Relaxed structures: R-3m Ca2AsI(10-14) on P-4m2 CdZnTe2(100) [zincblende (110)]

3 cells of Ca2AsI(10-14) on 4 of CdZnTe2(100), with [20-2-1] along [010]; the film is strained by −1.1% and −2.7% in the plane and +1.1% along its normal. The learned potential PET-MAD placed the film on the substrate, for up to three pairs of terminations. DFT then relaxed up to 6 Å on each side of the interface, with the rest of the substrate held and the rest of the film rigid, and the same atoms of each slab alone.

The interface (18 As, 36 Ca, 20 Cd, 18 I, 40 Te and 20 Zn atoms), relaxed in r2SCAN+rVV10:
152
Lattice="8.861 0 0 0 12.7613 0 0 0 53.76" pbc="T T F"
Te 4.429 1.645 7.405
Te 8.859 1.645 7.405
Te 4.429 8.025 7.405
Te 8.859 8.025 7.405
Zn 2.212 2.778 8.194
Zn 6.643 2.778 8.194
Zn 2.212 9.159 8.194
Zn 6.643 9.159 8.194
Cd 0.002 0.088 9.749
Cd 4.432 0.088 9.749
Cd 0.002 6.468 9.749
Cd 4.432 6.468 9.749
Te 2.215 4.718 9.918
Te 6.645 4.718 9.918
Te 2.215 11.098 9.918
Te 6.645 11.098 9.918
Te 0 1.727 12.073
Te 4.431 1.727 12.073
Zn 2.215 3.19 12.073
Zn 6.646 3.19 12.073
Te 0 8.108 12.073
Te 4.431 8.108 12.073
Zn 2.215 9.571 12.073
Zn 6.646 9.571 12.073
Cd 0 0 14.289
Cd 4.431 0 14.289
Te 2.215 4.653 14.289
Te 6.646 4.653 14.289
Cd 0 6.381 14.289
Cd 4.431 6.381 14.289
Te 2.215 11.034 14.289
Te 6.646 11.034 14.289
Te 0 1.727 16.504
Te 4.431 1.727 16.504
Zn 2.215 3.19 16.504
Zn 6.646 3.19 16.504
Te 0 8.108 16.504
Te 4.431 8.108 16.504
Zn 2.215 9.571 16.504
Zn 6.646 9.571 16.504
Cd 0 0 18.719
Cd 4.431 0 18.719
Te 2.215 4.653 18.719
Te 6.646 4.653 18.719
Cd 0 6.381 18.719
Cd 4.431 6.381 18.719
Te 2.215 11.034 18.719
Te 6.646 11.034 18.719
Te 0 1.727 20.934
Te 4.431 1.727 20.934
Zn 2.215 3.19 20.934
Zn 6.646 3.19 20.934
Te 0 8.108 20.934
Te 4.431 8.108 20.934
Zn 2.215 9.571 20.934
Zn 6.646 9.571 20.934
Te 6.649 4.616 23.144
Cd 0.015 6.332 23.111
Cd 4.44 6.335 23.124
Te 2.222 11.109 23.095
Te 6.659 11.131 23.056
Cd 0.019 0.111 23.233
Cd 4.432 0.089 23.247
Te 2.236 4.618 23.151
Zn 6.599 9.513 25.115
Te 0.014 8.146 25.239
Zn 2.299 9.52 25.188
Te 4.454 8.032 25.337
Zn 6.553 3.236 25.411
Te 0.039 1.896 25.468
Zn 2.357 3.314 25.469
Te 4.429 1.663 25.606
Cd 0.037 6 26.969
Cd 0.086 12.364 26.986
Te 6.639 10.94 27.28
Te 2.247 10.791 27.46
Te 6.532 4.756 27.578
Te 2.375 4.787 27.659
Cd 4.414 6.852 27.922
Cd 4.384 12.577 27.854
Ca 6.368 2.031 30.078
As 4.499 8.116 30.278
Ca 6.418 10.302 30.257
I 0.029 8.127 30.393
Ca 6.438 5.955 30.524
I 0.009 12.573 30.539
As 4.558 12.559 30.486
Ca 2.549 10.342 30.604
Ca 2.591 1.917 30.838
I 0.012 3.881 30.832
As 4.54 3.945 30.786
Ca 2.543 5.943 30.781
Ca 4.268 8.148 33.333
Ca 4.305 12.473 33.413
Ca 4.31 3.919 33.586
As 2.418 10.312 33.564
I 6.792 10.29 33.584
As 2.395 1.785 33.719
As 2.383 6.066 33.691
I 6.814 1.768 33.773
I 6.813 6.111 33.762
Ca 0.494 8.192 33.908
Ca 0.482 12.442 33.919
Ca 0.479 3.914 33.975
Ca 2.197 1.8 36.583
Ca 2.197 6.054 36.583
Ca 2.197 10.308 36.583
As 0.288 3.93 36.838
I 4.718 3.927 36.838
As 0.288 8.184 36.838
I 4.718 8.181 36.838
As 0.288 12.438 36.838
I 4.718 12.435 36.838
Ca 7.237 1.805 37.088
Ca 7.237 6.058 37.088
Ca 7.237 10.312 37.088
Ca 0.088 3.927 39.747
Ca 0.088 8.181 39.747
Ca 0.088 12.434 39.747
I 2.609 1.8 40.001
As 7.04 1.804 40.001
I 2.609 6.054 40.001
As 7.04 6.057 40.001
I 2.609 10.308 40.001
As 7.04 10.311 40.001
Ca 5.128 3.932 40.252
Ca 5.128 8.185 40.252
Ca 5.128 12.439 40.252
Ca 6.837 1.803 42.921
Ca 6.837 6.057 42.921
Ca 6.837 10.31 42.921
I 0.49 3.928 43.104
As 4.929 3.931 43.14
I 0.49 8.182 43.104
As 4.929 8.185 43.14
I 0.49 12.436 43.104
As 4.929 12.438 43.14
Ca 3.014 1.804 43.383
Ca 3.014 6.058 43.383
Ca 3.014 10.312 43.383
Ca 4.695 3.932 46.035
Ca 4.695 8.186 46.035
Ca 4.695 12.44 46.035
As 2.786 1.806 46.293
Ca 0.968 3.932 46.343
As 2.786 6.059 46.293
Ca 0.968 8.186 46.343
As 2.786 10.313 46.293
Ca 0.968 12.44 46.343
I 7.27 1.802 46.371
I 7.27 6.056 46.371
I 7.27 10.309 46.371

The strained slab of R-3m Ca2AsI(10-14) alone (18 As, 36 Ca and 18 I atoms), relaxed in r2SCAN+rVV10:
72
Lattice="8.861 0 0 0 12.7613 0 0 0 30.24" pbc="T T F"
Ca 6.383 1.805 7.195
I 0.07 3.93 7.154
As 4.564 3.932 7.231
Ca 6.383 6.058 7.194
I 0.07 8.184 7.153
As 4.564 8.185 7.231
Ca 6.384 10.312 7.194
I 0.07 12.438 7.154
As 4.564 12.439 7.231
Ca 2.657 1.804 7.499
Ca 2.657 6.058 7.499
Ca 2.658 10.312 7.5
Ca 4.317 3.93 10.142
Ca 4.318 8.184 10.142
Ca 4.318 12.438 10.142
As 2.411 1.803 10.389
I 6.853 1.803 10.432
As 2.411 6.057 10.389
I 6.853 6.056 10.432
As 2.412 10.31 10.389
I 6.853 10.31 10.432
Ca 0.512 3.929 10.624
Ca 0.512 8.184 10.624
Ca 0.512 12.437 10.624
Ca 2.218 1.8 13.284
Ca 2.218 6.054 13.284
Ca 2.218 10.307 13.284
As 0.308 3.93 13.539
I 4.738 3.927 13.539
As 0.308 8.184 13.539
I 4.738 8.181 13.539
As 0.308 12.438 13.539
I 4.738 12.434 13.539
Ca 7.258 1.804 13.789
Ca 7.258 6.058 13.789
Ca 7.258 10.312 13.789
Ca 0.108 3.927 16.448
Ca 0.108 8.181 16.448
Ca 0.108 12.434 16.448
I 2.629 1.8 16.703
As 7.06 1.803 16.702
I 2.629 6.054 16.703
As 7.06 6.057 16.702
I 2.629 10.308 16.703
As 7.06 10.311 16.702
Ca 5.149 3.931 16.953
Ca 5.149 8.185 16.953
Ca 5.149 12.439 16.953
Ca 6.858 1.803 19.622
Ca 6.858 6.056 19.622
Ca 6.858 10.31 19.622
I 0.511 3.928 19.805
As 4.949 3.931 19.841
I 0.511 8.182 19.805
As 4.949 8.184 19.841
I 0.511 12.435 19.805
As 4.949 12.438 19.841
Ca 3.035 1.804 20.084
Ca 3.035 6.058 20.084
Ca 3.035 10.311 20.084
Ca 4.716 3.932 22.736
Ca 4.716 8.186 22.736
Ca 4.716 12.44 22.736
As 2.807 1.805 22.994
Ca 0.988 3.932 23.044
As 2.807 6.059 22.994
Ca 0.988 8.186 23.044
As 2.807 10.313 22.994
Ca 0.988 12.44 23.044
I 7.291 1.801 23.072
I 7.291 6.055 23.072
I 7.291 10.309 23.072

The interface (18 As, 36 Ca, 20 Cd, 18 I, 40 Te and 20 Zn atoms), relaxed in r2SCAN+rVV10:
152
Lattice="8.861 0 0 0 12.7613 0 0 0 51.84" pbc="T T F"
Te 2.211 4.465 6.513
Te 6.642 4.465 6.513
Te 2.211 10.846 6.513
Te 6.642 10.846 6.513
Cd 4.427 5.92 7.232
Cd 8.857 5.92 7.232
Cd 4.427 12.3 7.232
Cd 8.857 12.3 7.232
Zn 2.213 3.23 8.819
Zn 6.643 3.23 8.819
Zn 2.213 9.61 8.819
Zn 6.643 9.61 8.819
Te 4.428 1.747 8.878
Te 8.858 1.747 8.878
Te 4.428 8.128 8.878
Te 8.858 8.128 8.878
Cd 0 0 11.082
Cd 4.431 0 11.082
Te 2.215 4.653 11.082
Te 6.646 4.653 11.082
Cd 0 6.381 11.082
Cd 4.431 6.381 11.082
Te 2.215 11.034 11.082
Te 6.646 11.034 11.082
Te 0 1.727 13.297
Te 4.431 1.727 13.297
Zn 2.215 3.19 13.297
Zn 6.646 3.19 13.297
Te 0 8.108 13.297
Te 4.431 8.108 13.297
Zn 2.215 9.571 13.297
Zn 6.646 9.571 13.297
Cd 0 0 15.513
Cd 4.431 0 15.513
Te 2.215 4.653 15.513
Te 6.646 4.653 15.513
Cd 0 6.381 15.513
Cd 4.431 6.381 15.513
Te 2.215 11.034 15.513
Te 6.646 11.034 15.513
Te 0 1.727 17.728
Te 4.431 1.727 17.728
Zn 2.215 3.19 17.728
Zn 6.646 3.19 17.728
Te 0 8.108 17.728
Te 4.431 8.108 17.728
Zn 2.215 9.571 17.728
Zn 6.646 9.571 17.728
Cd 0 0 19.943
Cd 4.431 0 19.943
Te 2.215 4.653 19.943
Te 6.646 4.653 19.943
Cd 0 6.381 19.943
Cd 4.431 6.381 19.943
Te 2.215 11.034 19.943
Te 6.646 11.034 19.943
Te 4.447 1.794 22.114
Te 8.846 1.811 22.095
Zn 2.221 9.471 22.08
Zn 2.223 3.228 22.154
Te 4.453 8.037 22.196
Te 8.843 8.04 22.187
Zn 6.644 9.535 22.159
Zn 6.639 3.291 22.259
Te 2.225 11.134 24.104
Cd 8.768 12.689 24.14
Cd 4.53 12.719 24.203
Te 2.245 4.798 24.319
Te 6.643 10.964 24.398
Cd 8.71 6.34 24.456
Cd 4.603 6.421 24.527
Te 6.627 4.5 24.677
Zn 2.273 2.737 25.843
Zn 2.224 9.308 25.915
Te 0.086 1.521 26.421
Te 8.836 8.234 26.543
Te 4.343 1.425 26.562
Te 4.438 8.25 26.659
Zn 6.617 9.906 26.924
Zn 6.617 2.721 26.994
As 6.644 11.036 29.148
Ca 8.585 0.438 29.262
Ca 8.55 4.8 29.34
I 2.175 11.058 29.43
As 6.673 2.648 29.455
Ca 8.574 8.858 29.5
Ca 4.664 0.461 29.587
I 2.157 2.671 29.712
I 2.176 6.759 29.739
As 6.693 6.804 29.672
Ca 4.712 8.845 29.727
Ca 4.727 4.779 29.812
Ca 6.428 11.046 32.262
Ca 6.454 2.591 32.388
Ca 6.462 6.816 32.505
I 0.07 0.414 32.596
As 4.584 0.434 32.553
As 4.548 8.963 32.65
I 0.098 4.673 32.742
As 4.561 4.681 32.695
I 0.105 8.994 32.728
Ca 2.65 2.565 32.906
Ca 2.647 6.811 32.923
Ca 2.652 11.085 32.875
Ca 4.357 0.438 35.552
Ca 4.357 4.692 35.552
Ca 4.357 8.946 35.552
As 2.448 2.568 35.806
I 6.878 2.565 35.807
As 2.448 6.822 35.806
I 6.878 6.819 35.807
As 2.448 11.076 35.806
I 6.878 11.073 35.807
Ca 0.536 0.443 36.057
Ca 0.536 4.696 36.057
Ca 0.536 8.95 36.057
Ca 2.248 2.565 38.716
Ca 2.248 6.819 38.716
Ca 2.248 11.072 38.716
As 0.339 0.441 38.97
I 4.769 0.438 38.97
As 0.339 4.695 38.97
I 4.769 4.692 38.97
As 0.339 8.949 38.97
I 4.769 8.946 38.97
Ca 7.288 2.569 39.22
Ca 7.288 6.823 39.22
Ca 7.288 11.077 39.22
Ca 0.136 0.441 41.89
Ca 0.136 4.695 41.89
Ca 0.136 8.948 41.89
I 2.651 2.566 42.073
As 7.089 2.569 42.109
I 2.651 6.82 42.073
As 7.089 6.823 42.109
I 2.651 11.074 42.073
As 7.089 11.076 42.109
Ca 5.174 0.442 42.351
Ca 5.174 4.696 42.351
Ca 5.174 8.95 42.351
Ca 6.856 2.57 45.004
Ca 6.856 6.824 45.004
Ca 6.856 11.078 45.004
I 0.57 0.44 45.34
As 4.946 0.444 45.261
Ca 3.128 2.57 45.312
I 0.57 4.694 45.34
As 4.946 4.697 45.261
Ca 3.128 6.824 45.312
I 0.57 8.947 45.34
As 4.946 8.951 45.261
Ca 3.128 11.078 45.312
